Relaxed surfaces of TeSe2O6 (P21/c)

Miller indices refer to the conventional cell with roughly a = 4.8 Å, b = 8.9 Å, c = 6.8 Å, beta = 106.9°. A slab's termination, or an adsorbate's site, needn't be the most stable one. Unless it was free, the lattice is the bulk crystal's, which may come from another functional.

A (10-2) slab with H added as an adsorbate (1 H, 36 O, 12 Se and 6 Te atoms, net moment 1 μB), relaxed in r2SCAN with the first 34 atoms held:
55
Lattice="8.9174 0 0 0 10.0601 0 0 0 23.3047" pbc="T T F"
O 0.282 0.266 5.876
O 4.176 5.296 5.876
O 2.727 0.358 6.949
O 1.732 5.388 6.949
O 3.008 3.139 7.029
O 1.451 8.169 7.029
Te 4.22 1.639 7.208
Se 7.403 3.342 7.246
Se 3.438 4.924 7.246
Te 0.239 6.669 7.208
Se 5.973 8.372 7.246
Se 1.02 9.954 7.246
O 5.773 3.064 7.776
O 7.603 8.094 7.776
O 7.589 4.891 7.86
O 5.787 9.921 7.86
O 8.296 2.377 8.367
O 5.08 7.407 8.367
O 4.011 1.772 9.187
O 0.448 6.802 9.187
O 1.315 4.369 9.82
O 3.143 9.399 9.82
O 1.53 1.304 9.973
O 2.929 6.334 9.973
Se 3.151 0.953 10.411
Te 0 2.746 10.402
Se 5.766 4.539 10.394
Se 1.308 5.983 10.411
Te 4.459 7.776 10.402
Se 7.61 9.569 10.394
O 7.387 4.189 10.831
O 5.989 9.219 10.831
O 7.602 1.123 10.985
O 5.774 6.153 10.985
O 4.882 3.694 11.519
O 8.485 8.76 11.67
O 0.759 3.178 12.417
O 3.991 7.872 12.702
O 1.364 7.749 13
O 1.46 0.698 13.062
O 3.229 2.592 13.302
Se 5.369 0.67 13.528
Te 8.585 8.958 13.635
Se 1.555 2.259 13.653
Se 7.989 5.587 13.659
O 7.04 0.084 13.816
O 5.955 2.359 13.871
O 7.518 7.382 13.9
Se 2.829 7.717 13.885
Te 4.794 3.912 13.963
O 2.798 5.96 14.121
H 1.832 5.725 14.333
O 6.641 4.95 14.493
O 0.29 5.429 14.741
O 4.595 0.213 14.856

A (10-2) slab (36 O, 12 Se and 6 Te atoms), relaxed in r2SCAN with the first 34 atoms held:
54
Lattice="8.9174 0 0 0 10.0601 0 0 0 23.3047" pbc="T T F"
O 0.282 0.266 5.876
O 4.176 5.296 5.876
O 2.727 0.358 6.949
O 1.732 5.388 6.949
O 3.008 3.139 7.029
O 1.451 8.169 7.029
Te 4.22 1.639 7.208
Se 7.403 3.342 7.246
Se 3.438 4.924 7.246
Te 0.239 6.669 7.208
Se 5.973 8.372 7.246
Se 1.02 9.954 7.246
O 5.773 3.064 7.776
O 7.603 8.094 7.776
O 7.589 4.891 7.86
O 5.787 9.921 7.86
O 8.296 2.377 8.367
O 5.08 7.407 8.367
O 4.011 1.772 9.187
O 0.448 6.802 9.187
O 1.315 4.369 9.82
O 3.143 9.399 9.82
O 1.53 1.304 9.973
O 2.929 6.334 9.973
Se 3.151 0.953 10.411
Te 0 2.746 10.402
Se 5.766 4.539 10.394
Se 1.308 5.983 10.411
Te 4.459 7.776 10.402
Se 7.61 9.569 10.394
O 7.387 4.189 10.831
O 5.989 9.219 10.831
O 7.602 1.123 10.985
O 5.774 6.153 10.985
O 4.838 3.722 11.648
O 8.541 8.753 11.648
O 0.609 3.106 12.426
O 3.853 8.131 12.427
O 1.307 0.594 12.96
O 3.152 5.618 12.958
O 3.117 2.415 13.063
O 1.344 7.441 13.063
Se 5.511 0.59 13.572
Se 1.488 2.147 13.57
Te 4.679 3.867 13.616
Se 7.865 5.619 13.566
Se 2.971 7.172 13.57
Te 8.695 8.896 13.616
O 5.918 2.372 13.78
O 7.457 7.403 13.78
O 7.228 0.14 13.86
O 6.149 5.171 13.855
O 4.784 0.206 14.945
O 8.596 5.231 14.936

A (10-2) slab (36 O, 12 Se and 6 Te atoms), relaxed in HSE06+D4 with the first 34 atoms held:
54
Lattice="8.9174 0 0 0 10.0601 0 0 0 23.3047" pbc="T T F"
O 0.282 0.266 5.876
O 4.176 5.296 5.876
O 2.727 0.358 6.949
O 1.732 5.388 6.949
O 3.008 3.139 7.029
O 1.451 8.169 7.029
Te 4.22 1.639 7.208
Se 7.403 3.342 7.246
Se 3.438 4.924 7.246
Te 0.239 6.669 7.208
Se 5.973 8.372 7.246
Se 1.02 9.954 7.246
O 5.773 3.064 7.776
O 7.603 8.094 7.776
O 7.589 4.891 7.86
O 5.787 9.921 7.86
O 8.296 2.377 8.367
O 5.08 7.407 8.367
O 4.011 1.772 9.187
O 0.448 6.802 9.187
O 1.315 4.369 9.82
O 3.143 9.399 9.82
O 1.53 1.304 9.973
O 2.929 6.334 9.973
Se 3.151 0.953 10.411
Te 0 2.746 10.402
Se 5.766 4.539 10.394
Se 1.308 5.983 10.411
Te 4.459 7.776 10.402
Se 7.61 9.569 10.394
O 7.387 4.189 10.831
O 5.989 9.219 10.831
O 7.602 1.123 10.985
O 5.774 6.153 10.985
O 4.84 3.736 11.632
O 8.536 8.766 11.632
O 0.623 3.074 12.391
O 3.835 8.104 12.391
O 1.315 0.594 12.984
O 3.117 2.427 13.04
O 3.144 5.624 12.984
O 1.342 7.457 13.04
Se 5.516 0.585 13.513
Se 1.503 2.149 13.547
Se 7.86 5.615 13.513
Se 2.956 7.179 13.547
Te 4.695 3.849 13.579
Te 8.681 8.879 13.579
O 5.909 2.35 13.726
O 7.467 7.38 13.726
O 7.204 0.109 13.797
O 6.172 5.139 13.797
O 4.782 0.197 14.873
O 8.594 5.227 14.873

A (10-2) slab with H added as an adsorbate (1 H, 36 O, 12 Se and 6 Te atoms, net moment 1 μB), relaxed in HSE06+D4 with the first 34 atoms held:
55
Lattice="8.9174 0 0 0 10.0601 0 0 0 23.3047" pbc="T T F"
O 0.282 0.266 5.876
O 4.176 5.296 5.876
O 2.727 0.358 6.949
O 1.732 5.388 6.949
O 3.008 3.139 7.029
O 1.451 8.169 7.029
Te 4.22 1.639 7.208
Se 7.403 3.342 7.246
Se 3.438 4.924 7.246
Te 0.239 6.669 7.208
Se 5.973 8.372 7.246
Se 1.02 9.954 7.246
O 5.773 3.064 7.776
O 7.603 8.094 7.776
O 7.589 4.891 7.86
O 5.787 9.921 7.86
O 8.296 2.377 8.367
O 5.08 7.407 8.367
O 4.011 1.772 9.187
O 0.448 6.802 9.187
O 1.315 4.369 9.82
O 3.143 9.399 9.82
O 1.53 1.304 9.973
O 2.929 6.334 9.973
Se 3.151 0.953 10.411
Te 0 2.746 10.402
Se 5.766 4.539 10.394
Se 1.308 5.983 10.411
Te 4.459 7.776 10.402
Se 7.61 9.569 10.394
O 7.387 4.189 10.831
O 5.989 9.219 10.831
O 7.602 1.123 10.985
O 5.774 6.153 10.985
O 4.892 3.69 11.511
O 8.475 8.782 11.666
O 0.743 3.158 12.382
O 3.951 7.832 12.629
O 1.353 7.794 12.983
O 1.431 0.713 13.065
O 3.195 2.616 13.265
Se 5.398 0.706 13.436
Se 1.541 2.273 13.621
Se 7.942 5.642 13.568
Te 8.578 8.986 13.608
O 7.043 0.125 13.758
Se 2.817 7.709 13.834
O 5.914 2.377 13.855
Te 4.76 3.926 13.895
O 7.522 7.414 13.872
O 2.744 5.97 14.062
H 1.776 5.738 14.262
O 6.594 5 14.367
O 0.249 5.427 14.625
O 4.579 0.187 14.707

A (001) slab (24 O, 8 Se and 4 Te atoms), relaxed in r2SCAN with the first 14 atoms held:
36
Lattice="5.0119 0 0 0 8.9071 0 0 0 28.8207" pbc="T T F"
Se 2.422 1.299 11.468
O 2.134 5.761 12.015
Te 3.707 4.454 12.707
O 0.267 3.146 13.398
Se 4.991 7.608 13.945
O 4.488 5.981 13.981
O 3.559 8.412 14.362
O 2.549 3.959 14.459
O 1.62 1.528 14.84
Se 1.117 3.155 14.875
O 0.829 7.6 15.422
Te 2.401 0 16.114
O 3.973 1.307 16.806
Se 3.686 5.753 17.353
O 2.507 5.596 7.534
Se 2.652 7.188 7.625
O 1.024 7.724 8.106
O 3.466 7.385 9.24
Te 4.928 8.759 9.484
O 1.685 1.115 9.953
Se 1.251 5.869 10.558
O 4.875 4.997 10.929
O 0.666 7.557 10.854
O 3.933 0.477 11.267
O 2.92 2.945 11.371
O 3.188 7.398 17.45
O 2.175 4.931 17.553
O 1.232 0.543 17.891
O 0.43 3.104 17.967
Se 4.857 1.415 18.263
O 4.423 5.569 18.868
Te 1.18 4.306 19.337
O 2.642 2.932 19.581
O 0.072 3.27 20.715
Se 3.456 2.735 21.196
O 3.601 1.142 21.287

A (10-2) slab (48 O, 16 Se and 8 Te atoms), relaxed in r2SCAN with the first 32 atoms held:
72
Lattice="8.9071 0 0 0 10.07 0 0 0 27.0734" pbc="T T F"
O 1.307 4.317 11.286
O 3.146 9.352 11.286
O 1.528 1.253 11.431
O 2.926 6.288 11.431
Se 3.155 0.907 11.798
Te 0 2.691 11.841
Se 1.299 5.942 11.798
Te 4.454 7.726 11.841
Se 5.753 4.475 11.883
Se 7.608 9.51 11.883
O 7.379 4.129 12.25
O 5.981 9.164 12.25
O 7.6 1.065 12.396
O 5.761 6.1 12.396
O 4.948 3.702 13.159
O 8.412 8.737 13.159
O 0.495 3.025 13.914
O 3.959 8.06 13.914
O 1.307 0.627 14.678
O 3.146 5.662 14.678
O 2.926 2.599 14.823
O 1.528 7.634 14.823
Se 1.299 2.252 15.19
Te 4.454 4.036 15.233
Se 3.155 7.287 15.19
Te 0 9.071 15.233
Se 5.753 0.786 15.275
Se 7.608 5.821 15.275
O 7.379 0.439 15.642
O 5.981 5.474 15.642
O 5.761 2.411 15.788
O 7.6 7.446 15.788
O 0.31 0.225 7.309
O 4.144 5.26 7.309
O 2.774 0.247 8.358
O 3.007 3.059 8.408
O 1.68 5.282 8.358
O 1.447 8.094 8.408
Te 4.243 1.556 8.566
Te 0.21 6.591 8.566
Se 7.442 3.281 8.654
Se 3.4 4.836 8.66
Se 5.918 8.316 8.654
Se 1.054 9.871 8.66
O 5.81 3.009 9.133
O 7.551 8.044 9.133
O 7.613 4.851 9.222
O 5.748 9.886 9.222
O 8.321 2.356 9.836
O 5.04 7.391 9.836
O 4.069 1.703 10.532
O 0.385 6.738 10.532
O 8.522 5.024 16.541
O 4.838 10.059 16.541
O 3.867 4.371 17.237
O 0.587 9.406 17.237
O 3.159 1.876 17.852
O 1.356 3.719 17.94
O 1.294 6.911 17.852
O 3.097 8.754 17.94
Se 7.853 1.891 18.413
Se 2.989 3.447 18.42
Se 5.507 6.926 18.413
Se 1.465 8.482 18.42
Te 4.664 0.137 18.507
Te 8.697 5.172 18.507
O 6.133 1.445 18.715
O 7.46 3.669 18.665
O 7.228 6.48 18.715
O 5.9 8.704 18.665
O 8.597 1.467 19.765
O 4.763 6.502 19.765

A (11-1) slab (36 O, 12 Se and 6 Te atoms), relaxed in r2SCAN with the first 20 atoms held:
54
Lattice="7.2261 0 0 -1.6655 10.0837 0 0 0 27.5406" pbc="T T F"
Se 5.631 5.456 11.585
Se 1.595 2.412 11.78
O 3.271 2.259 12.051
O 1.268 8.215 12.06
O 5.714 4.048 12.524
O 5.764 6.665 12.777
Se 4.376 9.748 12.998
O 5.908 1.33 13.331
O -1.175 9.61 13.276
Te 4.446 2.826 13.77
Te 0 7.868 13.77
O 2.984 4.322 14.21
O 1.175 6.126 14.264
Se 2.85 5.987 14.543
O 1.462 9.07 14.763
O 3.178 1.604 15.017
O 5.621 3.393 15.49
O 5.958 7.52 15.481
Se 0.07 3.24 15.76
Se 3.261 0.196 15.956
O 4.614 2.311 7.43
O 2.158 7.619 7.585
Se 3.748 7.817 7.79
O 3.795 9.344 8.729
Se 4.474 2.188 9.021
O 4.13 6.72 9.128
O 6.213 1.82 9.604
O 4.598 3.838 9.612
Te 7.067 0.102 9.653
Te 2.927 5.162 9.694
O -0.561 8.06 10.154
O 1.367 6.314 10.34
Se 1.092 8.047 10.36
O 1.616 3.705 10.682
O 1.407 1.051 10.753
O 4.338 9.662 11.246
O 3.813 5.562 11.429
O 5.079 0.09 16.112
O 2.888 6.074 16.294
O 0.259 4.6 16.788
O 0.049 1.947 16.859
Se -1.092 7.689 17.18
O -1.367 9.422 17.201
O 0.561 7.675 17.387
Te 5.965 0.49 17.847
O 4.293 1.814 17.929
O 2.679 3.832 17.937
Te 1.825 5.55 17.888
O 3.097 9.015 18.413
Se 4.417 3.464 18.519
O 3.431 6.392 18.812
Se 3.478 7.918 19.751
O 5.068 8.117 19.955
O 4.278 3.341 20.11

A (001) slab (36 O, 12 Se and 6 Te atoms), relaxed in r2SCAN with the first 24 atoms held:
54
Lattice="5.0119 0 0 0 8.9071 0 0 0 35.6362" pbc="T T F"
Se 4.991 7.608 13.945
O 4.488 5.981 13.981
O 3.559 8.412 14.362
O 2.549 3.959 14.459
O 1.62 1.528 14.84
Se 1.117 3.155 14.875
O 0.829 7.6 15.422
Te 2.401 0 16.114
O 3.973 1.307 16.806
Se 3.686 5.753 17.353
O 3.182 7.379 17.389
O 2.253 4.948 17.769
O 1.244 0.495 17.867
O 0.315 2.926 18.247
Se 4.823 1.299 18.283
O 4.536 5.761 18.83
Te 1.096 4.454 19.522
O 2.668 3.146 20.214
O 1.877 5.981 20.797
Se 2.38 7.608 20.761
O 0.948 8.412 21.177
O 4.95 3.959 21.274
O 4.021 1.528 21.655
Se 3.518 3.155 21.691
O 2.397 5.751 7.466
Se 2.66 7.33 7.556
O 1.075 8.006 8.039
O 3.504 7.455 9.143
Te 4.968 8.818 9.51
O 1.718 1.063 10.163
Se 1.217 5.829 10.481
O 0.628 7.503 10.777
O 4.857 4.897 10.895
O 3.979 0.348 11.388
O 3.061 2.837 11.466
Se 2.523 1.19 11.654
O 2.103 5.805 11.89
Te 3.772 4.389 12.649
O 0.263 3.137 13.336
O 3.234 7.591 22.3
Te 4.737 8.843 22.987
O 1.394 1.351 23.746
Se 0.974 5.643 23.982
O 4.531 4.801 24.248
O 0.436 7.29 24.17
O 3.652 0.444 24.741
O 2.869 3.049 24.859
Se 2.28 1.375 25.155
O 1.779 5.517 25.473
Te 3.541 4.364 26.126
O 5.006 3.001 26.493
O 2.423 3.552 27.597
Se 0.838 2.876 28.08
O 1.101 1.298 28.171
